Relaxed point defects in CaHfO3 (Pnma)

Each is one defect in a periodic cell, named by the atoms that it adds and removes. Nearby atoms may have rearranged, and its site needn't be the most stable one. Unless it was free, the lattice is the bulk crystal's, which may come from another functional.

One O vacancy (Ca16Hf16O47, charge +2), loosely relaxed in r2SCAN+rVV10:
79
Lattice="0 0 11.0773 -5.7215 -7.9449 5.5386 5.7215 -7.9449 5.5386" pbc="T T T"
O 0.223 -1.98 3.31
O 1.671 -4.404 3.896
O -1.222 -4.463 4.422
Hf 2.846 -7.937 5.534
Ca 0.298 -5.961 5.452
Hf 2.847 -3.984 5.535
Ca -0.204 -1.914 5.6
O 2.654 -5.96 6.102
O -4.512 -8.237 6.631
O 1.162 -8.396 6.661
O 1.163 -3.526 6.661
O -1.732 -3.613 7.149
O -1.739 -8.301 7.155
O 4.05 -8.35 7.172
O -0.244 -5.961 7.731
Ca 2.557 -9.861 8.131
Hf -0.008 -11.927 8.318
Ca -3.125 -9.925 8.278
Hf -0.004 -7.945 8.305
Hf -0.004 -3.977 8.304
Ca 3.151 -5.961 8.371
Ca -2.532 -5.963 8.563
O 0.197 -9.935 8.883
O 0.196 -1.987 8.883
O 1.682 -7.501 9.425
O 1.683 -4.419 9.426
O 1.665 -12.448 9.515
O -4.029 -7.525 9.453
O -1.203 -12.352 9.94
O -1.187 -7.504 9.948
O -1.188 -4.418 9.945
O 4.558 -7.505 9.968
O 3.09 -9.878 10.41
O -2.665 -9.935 10.546
Ca 0.159 -13.907 10.993
Hf 2.875 -11.695 10.976
Ca 0.262 -5.96 10.993
Hf -2.85 -7.952 11.106
Hf 2.86 -7.897 11.088
Hf -2.85 -3.97 11.105
Hf 2.86 -4.023 11.088
Ca -0.305 -9.959 11.174
Ca -0.307 -1.963 11.173
O -3.041 -5.961 11.625
O 2.638 -5.96 11.674
O 1.213 -11.629 12.173
O -4.528 -8.367 12.239
O 1.177 -8.408 12.193
O 1.178 -3.512 12.194
O -1.67 -11.515 12.71
O -1.692 -8.395 12.748
O 4.047 -8.411 12.706
O -1.69 -3.525 12.745
O -0.196 -13.905 13.287
O -0.196 -5.961 13.274
Ca -3.164 -10.005 13.672
Ca 2.597 -9.943 13.814
Hf 0.003 -7.946 13.837
Hf 0.002 -3.974 13.836
Hf 0.008 -15.874 13.859
Hf 0.008 -11.937 13.859
Hf 5.714 -7.941 13.855
Ca -2.573 -5.962 13.915
Ca 3.132 -5.959 13.956
O 0.224 -9.941 14.388
O 1.692 -12.342 14.992
O 1.672 -7.514 14.973
O -4.054 -7.425 15.05
O -1.162 -12.36 15.509
O -1.221 -7.459 15.502
O 4.52 -7.516 15.479
O -2.628 -9.987 15.953
O 3.053 -9.931 16.085
Hf -2.847 -8.169 16.517
Ca 0.303 -13.907 16.55
Ca -0.203 -10.009 16.676
O 1.195 -11.5 17.779
O -1.675 -11.459 18.247
O -0.221 -13.906 18.825

One O vacancy (Ca16Hf16O47), loosely relaxed in r2SCAN+rVV10:
79
Lattice="0 0 11.0773 -5.7215 -7.9449 5.5386 5.7215 -7.9449 5.5386" pbc="T T T"
O 0.221 -1.976 3.309
O 1.704 -4.391 3.868
O -1.154 -4.37 4.418
Hf 2.849 -7.943 5.537
Ca 0.233 -5.956 5.482
Hf -2.862 -3.984 5.527
Hf 2.851 -3.978 5.537
Ca -0.273 -1.984 5.591
O 2.638 -5.96 6.098
O 1.157 -8.388 6.65
O -4.557 -8.318 6.628
O 1.156 -3.539 6.65
O 4.022 -8.368 7.195
O -1.708 -8.348 7.197
O -1.714 -3.588 7.203
O -0.175 -5.962 7.781
Ca -3.141 -9.925 8.24
Ca 2.573 -9.927 8.233
Hf -0.002 -11.92 8.309
Hf 0 -7.952 8.311
Hf 0.002 -3.97 8.313
Hf -0.002 -0.004 8.306
Ca -2.554 -5.956 8.383
Ca 3.137 -5.963 8.377
O 0.204 -9.936 8.88
O 0.206 -1.988 8.878
O 1.702 -12.342 9.42
O -4.021 -7.508 9.421
O 1.71 -7.534 9.415
O 1.707 -4.397 9.417
O -1.171 -12.348 9.962
O -1.156 -7.526 9.974
O 4.57 -7.52 9.972
O -1.159 -4.4 9.973
O -2.664 -9.932 10.518
O 3.088 -9.94 10.514
Ca 0.265 -13.911 11.007
Ca 0.292 -5.962 10.993
Hf -2.859 -7.941 11.082
Hf 2.867 -7.949 11.08
Hf -2.858 -3.976 11.083
Ca -0.302 -9.943 11.158
Ca -0.3 -1.971 11.156
O 2.655 -5.96 11.64
O -3.064 -5.959 11.651
O 1.17 -11.528 12.174
O -4.559 -8.376 12.188
O 1.165 -8.388 12.176
O 1.165 -3.527 12.176
O -1.698 -11.491 12.731
O -1.695 -8.385 12.732
O 4.026 -8.392 12.735
O -1.696 -3.531 12.733
O -0.237 -13.902 13.284
O -0.204 -5.958 13.277
Hf 0.004 -15.877 13.846
Hf 0.002 -11.929 13.845
Ca -3.148 -9.936 13.769
Ca 2.577 -9.945 13.778
Hf 0.007 -7.948 13.834
Hf 0.007 -3.971 13.833
Ca -2.571 -5.96 13.949
Ca 3.147 -5.959 13.925
O 0.219 -9.939 14.391
O 1.701 -7.522 14.948
O 1.7 -12.352 14.959
O -4.021 -7.522 14.96
O -1.152 -12.341 15.51
O -1.157 -7.539 15.492
O 4.554 -7.524 15.502
O -2.641 -9.927 16.049
O 3.06 -9.933 16.056
Ca 0.295 -13.901 16.547
Hf -2.858 -11.916 16.616
Hf -2.857 -7.939 16.606
Ca -0.279 -9.94 16.672
O 1.159 -11.494 17.726
O -1.696 -11.481 18.274
O -0.212 -13.908 18.826

One O vacancy (Ca16Hf16O47, charge +1, atomic moments summing to 0.4 μB), loosely relaxed in r2SCAN+rVV10:
79
Lattice="0 0 11.0773 -5.7215 -7.9449 5.5386 5.7215 -7.9449 5.5386" pbc="T T T"
O 0.215 -1.987 3.316
O 1.686 -4.408 3.883
O -1.19 -4.432 4.413
Ca 0.276 -5.965 5.458
Hf 2.851 -3.988 5.534
Ca -0.243 -1.959 5.603
O 2.64 -5.969 6.099
O -4.543 -8.304 6.632
O 1.161 -8.404 6.655
O 1.165 -3.535 6.657
O 4.032 -8.367 7.184
O -1.721 -8.34 7.18
O -1.713 -3.586 7.175
O -0.209 -5.968 7.744
Ca 2.563 -9.905 8.174
Ca -3.139 -9.935 8.257
Hf -0.001 -7.956 8.305
Hf -5.72 -7.942 8.312
Hf -0.002 -3.98 8.306
Ca -2.551 -5.971 8.439
Ca 3.144 -5.965 8.37
O 0.203 -9.943 8.88
O 0.201 -1.992 8.88
O -4.026 -7.522 9.432
O 1.693 -7.518 9.42
O 1.696 -4.41 9.42
O 1.678 -12.405 9.466
O -1.184 -12.364 9.952
O -1.177 -7.516 9.952
O 4.561 -7.519 9.969
O -1.176 -4.423 9.951
O -2.663 -9.941 10.528
O 3.08 -9.93 10.469
Ca 0.237 -13.918 10.995
Hf 2.866 -11.814 11.027
Ca 0.275 -5.971 10.991
Hf -2.856 -7.952 11.088
Hf 2.86 -7.928 11.081
Hf -2.853 -3.985 11.086
Hf 2.859 -4.004 11.083
Ca -0.304 -9.952 11.164
Ca -0.303 -1.978 11.164
O -3.055 -5.968 11.641
O 2.649 -5.965 11.653
O 1.185 -11.557 12.177
O -4.542 -8.381 12.213
O 1.17 -8.4 12.184
O 1.174 -3.526 12.188
O -1.688 -11.513 12.722
O -1.691 -8.4 12.732
O 4.035 -8.405 12.718
O -1.69 -3.536 12.73
O -0.21 -13.91 13.283
O -0.201 -5.966 13.271
Ca -3.159 -9.98 13.717
Ca 2.584 -9.943 13.793
Hf 0.002 -7.953 13.836
Hf 5.716 -7.95 13.848
Hf 0.002 -3.98 13.835
Hf 0.004 -11.935 13.85
Ca -2.57 -5.965 13.928
Ca 3.14 -5.97 13.94
O 0.218 -9.943 14.393
O 1.695 -12.362 14.971
O -4.045 -7.471 15.003
O 1.686 -7.526 14.96
O -1.155 -12.346 15.513
O -1.193 -7.497 15.491
O 4.538 -7.522 15.491
O -2.646 -9.947 16.011
O 3.056 -9.941 16.067
Ca 0.298 -13.909 16.546
Hf -2.856 -8.063 16.564
Hf 2.849 -7.949 16.612
Ca -0.242 -9.988 16.677
O 1.18 -11.505 17.753
O -1.685 -11.471 18.258
O -0.221 -13.912 18.82
Hf -0.006 -11.931 19.39

One O vacancy (Ca16Hf16O47, charge -2, atomic moments summing to 1.2 μB), relaxed in r2SCAN+rVV10:
79
Lattice="0 0 11.0773 -5.7215 -7.9449 5.5386 5.7215 -7.9449 5.5386" pbc="T T T"
O 0.125 -2.018 3.238
O 1.695 -4.423 3.874
O -1.14 -4.408 4.444
Ca 0.294 -5.983 5.454
Hf -2.844 -3.965 5.537
Hf 2.856 -3.974 5.54
Ca -0.217 -1.936 5.548
Hf -2.859 -7.948 5.559
Hf 2.875 -7.943 5.58
O 2.629 -5.953 6.115
O -3.043 -5.949 6.103
O -4.519 -8.361 6.677
O 1.165 -8.394 6.656
O 1.158 -3.524 6.655
O -1.633 -8.448 7.134
O 4.013 -8.31 7.217
O -1.709 -3.548 7.223
O -0.197 -5.963 7.731
Ca -3.149 -9.977 8.204
Ca 2.627 -9.892 8.239
Hf 0.014 -11.915 8.335
Hf -0.015 -7.953 8.309
Hf 0.012 -3.965 8.322
Hf 0.001 -0.036 8.342
Ca 3.226 -6.065 8.374
Ca -2.547 -5.899 8.389
Hf -5.475 -7.884 8.518
O 0.219 -9.941 8.899
O 0.206 -2.008 8.959
O 1.732 -12.356 9.404
O 1.677 -7.53 9.443
O 1.704 -4.467 9.405
O -1.228 -7.513 9.898
O -1.164 -12.374 9.973
O 4.526 -7.474 9.983
O -1.161 -4.435 9.97
O -2.656 -9.975 10.495
O 3.111 -9.925 10.517
Hf -3.081 -7.949 10.857
Ca 0.3 -13.937 11.031
Ca 0.263 -6.013 10.987
Hf 2.842 -3.978 11.048
Hf 2.874 -7.945 11.088
Hf -2.862 -3.982 11.071
Ca -0.374 -9.855 11.176
Ca -0.303 -1.914 11.284
O -3.144 -5.952 11.574
O 2.659 -5.959 11.654
O 1.15 -11.463 12.144
O 1.157 -8.362 12.18
O 1.159 -3.557 12.174
O -4.53 -8.438 12.305
O -1.696 -11.476 12.721
O -1.695 -8.345 12.708
O -1.725 -3.576 12.742
O 4.005 -8.364 12.779
O -0.157 -13.883 13.291
O -0.229 -5.961 13.257
Ca -3.127 -9.868 13.719
Hf 0.007 -11.916 13.817
Ca 2.553 -9.932 13.809
Hf -0.035 -7.946 13.822
Ca -2.607 -6.025 13.832
Hf -0.014 -3.986 13.845
Ca 3.16 -5.985 13.937
O 0.19 -9.92 14.395
O 1.737 -12.217 14.906
O -4.028 -7.509 14.991
O 1.693 -7.519 14.962
O -1.17 -12.316 15.475
O -1.165 -7.515 15.499
O 4.562 -7.515 15.537
O -2.663 -9.939 16.034
O 3.085 -9.925 16.081
Ca 0.215 -13.803 16.616
Ca -0.294 -9.935 16.679
O 1.142 -11.505 17.718
O -1.673 -11.534 18.247
O -0.19 -13.922 18.89

One O vacancy (Ca16Hf16O47, charge -4), loosely relaxed in r2SCAN+rVV10:
79
Lattice="0 0 11.0773 -5.7215 -7.9449 5.5386 5.7215 -7.9449 5.5386" pbc="T T T"
O 0.091 -2.033 3.157
O 1.699 -4.442 3.869
O -1.115 -4.39 4.467
Ca 0.311 -5.978 5.45
Hf -2.829 -3.957 5.544
Ca -0.159 -1.89 5.469
Hf -2.863 -7.948 5.586
Hf 2.87 -7.943 5.582
O 2.624 -5.952 6.118
O -3.031 -5.94 6.097
O -4.527 -8.369 6.637
O 1.151 -8.397 6.639
O 1.158 -3.524 6.654
O -1.607 -8.481 7.115
O 3.949 -8.306 7.225
O -1.723 -3.557 7.249
O -0.183 -5.964 7.72
Ca -3.183 -9.968 8.213
Ca 2.626 -9.891 8.249
Hf 0.019 -11.916 8.338
Hf -0.021 -7.958 8.309
Hf 0.014 -3.966 8.324
Hf 0.008 -0.059 8.349
Ca 3.264 -6.126 8.362
Ca -2.537 -5.904 8.408
Hf -5.366 -7.855 8.601
O 0.231 -9.947 8.913
O 0.208 -2.022 8.994
O 1.753 -12.35 9.395
O 1.712 -4.487 9.398
O 1.659 -7.531 9.459
O -1.248 -7.502 9.856
O -1.156 -12.393 9.975
O 4.503 -7.466 9.993
O -1.145 -4.442 9.985
O -2.639 -10.001 10.489
O 3.12 -9.918 10.525
Hf -3.186 -7.947 10.75
Ca 0.312 -13.958 11.029
Ca 0.255 -6.041 10.989
Hf 2.838 -3.98 11.039
Hf -2.858 -11.909 11.077
Hf 2.889 -7.938 11.092
Hf -2.864 -3.989 11.069
Ca -0.414 -9.809 11.189
Ca -0.328 -1.895 11.35
O -3.175 -5.932 11.555
O 2.658 -5.954 11.666
O 1.151 -11.444 12.13
O 1.144 -8.346 12.178
O 1.151 -3.578 12.154
O -4.532 -8.456 12.344
O -1.688 -11.46 12.722
O -1.684 -8.35 12.752
O 3.97 -8.335 12.832
O -1.749 -3.598 12.756
O -0.177 -13.86 13.247
O -0.248 -5.966 13.253
Ca -3.123 -9.852 13.71
Hf 0.018 -11.933 13.809
Ca 2.542 -9.936 13.82
Hf -0.04 -7.947 13.831
Ca -2.625 -6.065 13.781
Hf -0.024 -3.984 13.842
Ca 3.18 -5.998 13.942
O 0.196 -9.916 14.399
O 1.763 -12.152 14.881
O -4.018 -7.512 15
O 1.695 -7.506 14.958
O -1.167 -12.311 15.469
O -1.151 -7.516 15.519
O 4.566 -7.518 15.558
O -2.656 -9.946 16.028
O 3.093 -9.917 16.081
Ca 0.214 -13.8 16.629
Ca -0.303 -9.935 16.673
O 1.137 -11.492 17.718
O -1.666 -11.55 18.247
O -0.172 -13.932 18.926

One O vacancy (Ca16Hf16O47, charge -3, atomic moments summing to 0.6 μB), relaxed in r2SCAN+rVV10:
79
Lattice="0 0 11.0773 -5.7215 -7.9449 5.5386 5.7215 -7.9449 5.5386" pbc="T T T"
O 0.136 -2.017 3.235
O 1.69 -4.446 3.87
O -1.134 -4.394 4.454
Ca 0.298 -5.98 5.45
Hf -2.848 -3.963 5.538
Hf 2.85 -3.97 5.535
Ca -0.219 -1.922 5.537
Hf -2.868 -7.951 5.566
Hf 2.871 -7.945 5.582
O 2.627 -5.955 6.117
O -3.047 -5.946 6.098
O -4.527 -8.374 6.637
O 1.16 -8.399 6.652
O 1.148 -3.531 6.65
O -1.616 -8.455 7.113
O 3.981 -8.31 7.218
O -1.715 -3.546 7.226
O -0.198 -5.964 7.722
Ca -3.154 -9.966 8.188
Ca 2.622 -9.887 8.243
Hf 0.012 -11.917 8.335
Hf -0.02 -7.954 8.309
Hf 0.007 -3.971 8.323
Hf 0.004 -0.051 8.344
Ca 3.253 -6.105 8.37
Ca -2.552 -5.93 8.393
Hf -5.408 -7.864 8.569
O 0.216 -9.944 8.904
O 0.207 -2.018 8.974
O 1.738 -12.357 9.397
O 1.704 -4.481 9.4
O 1.659 -7.527 9.452
O -1.24 -7.506 9.877
O -1.167 -12.379 9.972
O 4.501 -7.474 9.986
O -1.155 -4.436 9.977
O -2.677 -9.986 10.49
O 3.108 -9.923 10.52
Hf -3.144 -7.944 10.791
Ca 0.298 -13.951 11.031
Ca 0.256 -6.025 10.989
Hf 2.839 -3.981 11.038
Hf 2.876 -7.939 11.088
Hf -2.865 -3.987 11.066
Ca -0.414 -9.82 11.177
Ca -0.32 -1.906 11.307
O -3.154 -5.944 11.56
O 2.653 -5.957 11.663
O 1.14 -11.453 12.131
O 1.146 -8.356 12.18
O 1.155 -3.563 12.167
O -4.543 -8.458 12.318
O -1.697 -11.478 12.719
O -1.691 -8.345 12.728
O -1.729 -3.573 12.747
O 3.988 -8.359 12.802
O -0.137 -13.883 13.285
O -0.238 -5.957 13.258
Ca -3.128 -9.859 13.709
Hf 0.01 -11.92 13.812
Ca 2.543 -9.934 13.811
Hf -0.041 -7.946 13.825
Ca -2.613 -6.045 13.805
Hf -0.015 -3.98 13.847
Ca 3.166 -5.998 13.941
O 0.187 -9.92 14.397
O 1.751 -12.189 14.887
O -4.02 -7.512 14.981
O 1.691 -7.518 14.959
O -1.174 -12.321 15.464
O -1.16 -7.512 15.504
O 4.561 -7.52 15.545
O -2.658 -9.945 16.026
O 3.082 -9.923 16.077
Ca 0.205 -13.808 16.634
Ca -0.299 -9.933 16.678
O 1.14 -11.503 17.717
O -1.666 -11.541 18.238
O -0.19 -13.93 18.914

One O vacancy (Ca16Hf16O47, charge -1, atomic moments summing to 0.6 μB), loosely relaxed in r2SCAN+rVV10:
79
Lattice="0 0 11.0773 -5.7215 -7.9449 5.5386 5.7215 -7.9449 5.5386" pbc="T T T"
Hf -0.001 -3.972 2.773
O 0.2 -1.989 3.336
O 1.701 -4.419 3.873
O -1.151 -4.403 4.439
Ca 0.292 -5.971 5.463
Hf -2.859 -3.971 5.537
Hf 2.853 -3.975 5.541
Hf 2.877 -7.946 5.566
Ca -0.285 -1.974 5.61
O -3.059 -5.956 6.1
O 2.645 -5.962 6.11
O -4.549 -8.366 6.634
O 1.15 -3.546 6.646
O 1.169 -8.381 6.66
O -1.662 -8.401 7.158
O 4.046 -8.348 7.221
O -1.705 -3.538 7.206
O -0.216 -5.959 7.74
Ca -3.142 -9.937 8.232
Ca 2.59 -9.91 8.24
Hf 0.003 -11.913 8.321
Hf -0.009 -7.945 8.309
Hf 0 -3.974 8.315
Hf 0.003 -0.015 8.319
Hf -5.603 -7.914 8.4
Ca -2.587 -5.975 8.392
Ca 3.188 -5.995 8.382
O 0.208 -9.932 8.885
O 0.212 -1.998 8.902
O 1.716 -12.347 9.406
O 1.682 -7.511 9.431
O 1.705 -4.425 9.408
O -1.197 -7.496 9.937
O -1.161 -12.35 9.974
O 4.531 -7.507 9.968
O -1.152 -4.402 9.978
O -2.658 -9.956 10.528
O 3.077 -9.929 10.517
Ca 0.299 -13.915 11.007
Hf -2.963 -7.938 10.968
Ca 0.284 -5.972 10.998
Hf 2.863 -7.941 11.082
Hf -2.861 -3.976 11.075
Hf 2.855 -3.973 11.064
Ca -0.337 -9.904 11.162
Ca -0.297 -1.962 11.192
O -3.091 -5.951 11.603
O 2.656 -5.956 11.652
O 1.148 -11.482 12.162
O -4.563 -8.413 12.22
O 1.151 -8.369 12.18
O 1.157 -3.548 12.181
O -1.707 -11.508 12.745
O -1.714 -8.351 12.71
O 4.013 -8.377 12.757
O -1.706 -3.548 12.751
O -0.16 -13.906 13.284
O -0.213 -5.954 13.276
Ca -3.145 -9.912 13.749
Hf 0.007 -11.92 13.838
Ca 2.559 -9.928 13.794
Hf -0.022 -7.946 13.829
Ca -2.577 -5.976 13.88
Ca 3.154 -5.979 13.933
O 0.193 -9.93 14.396
O 1.729 -12.283 14.923
O -4.012 -7.515 14.948
O 1.7 -7.534 14.959
O -1.162 -12.339 15.494
O -1.155 -7.519 15.505
O 4.569 -7.523 15.526
O -2.652 -9.937 16.039
O 3.075 -9.927 16.069
Ca 0.259 -13.863 16.593
Hf -2.863 -7.95 16.618
Ca -0.289 -9.923 16.684
O 1.151 -11.498 17.721
O -1.684 -11.506 18.259
O -0.209 -13.911 18.871
